Relaxed point defects in Sc6Rh16Si7 (Fm-3m)

Each is one defect in a periodic cell, named by the atoms that it adds and removes. Nearby atoms may have rearranged, and its site needn't be the most stable one. Unless it was free, the lattice is the bulk crystal's, which may come from another functional.

One interstitial He atom (HeRh32Sc12Si14), relaxed in r2SCAN with the lattice free:
59
Lattice="-5.9745 0 5.9745 5.9745 0 5.9745 0.0001 11.948 0" pbc="T T T"
Sc 0.002 0.022 2.55
Si 0.003 3.001 2.95
Si 0.003 8.991 2.95
Sc 0.002 5.996 3.395
Rh -1.887 4.106 4.057
Rh 1.892 4.107 4.057
Rh -1.888 7.886 4.056
Rh 1.893 7.885 4.057
Rh -1.411 1.442 4.533
Rh 1.417 1.442 4.533
Rh -1.411 10.55 4.533
Rh 1.417 10.55 4.533
Sc -3.395 0.022 5.947
Si 0.003 0.022 5.947
Sc 3.399 0.022 5.947
Si -2.995 3.001 5.947
Si 3 3 5.947
Sc 0.002 3.439 5.947
Sc -2.549 5.996 5.947
Sc 2.554 5.996 5.947
Sc 0.002 8.552 5.947
Si -2.994 8.991 5.947
Si 3 8.991 5.947
Rh -1.411 1.442 7.36
Rh 1.417 1.442 7.361
Rh -4.551 4.582 7.368
Rh 4.556 4.582 7.368
Rh -4.551 7.41 7.368
Rh 4.556 7.41 7.367
Rh -1.411 10.55 7.361
Rh 1.417 10.55 7.361
Rh -1.887 4.106 7.837
Rh 1.892 4.107 7.836
Rh -1.888 7.886 7.837
Rh 1.893 7.885 7.837
Rh -4.056 1.936 7.862
Rh 4.061 1.937 7.863
Rh -4.057 10.056 7.862
Rh 4.061 10.055 7.863
Sc 0.002 5.996 8.498
Si -2.985 0.022 8.934
Si 2.99 0.022 8.934
Si 0.003 3.001 8.944
Si -2.985 5.996 8.934
Si 2.99 5.996 8.934
Si 0.003 8.991 8.944
Sc 0.002 0.022 9.344
Rh -1.913 1.937 10.005
Rh 1.918 1.936 10.006
Rh -1.913 10.055 10.005
Rh 1.918 10.056 10.006
Rh -1.418 4.582 10.5
Rh 1.423 4.582 10.5
Rh -1.418 7.41 10.5
Rh 1.423 7.41 10.5
He 0.001 0.023 11.921
Sc 0.002 2.605 11.921
Si 0.003 5.996 11.921
Sc 0.002 9.387 11.921
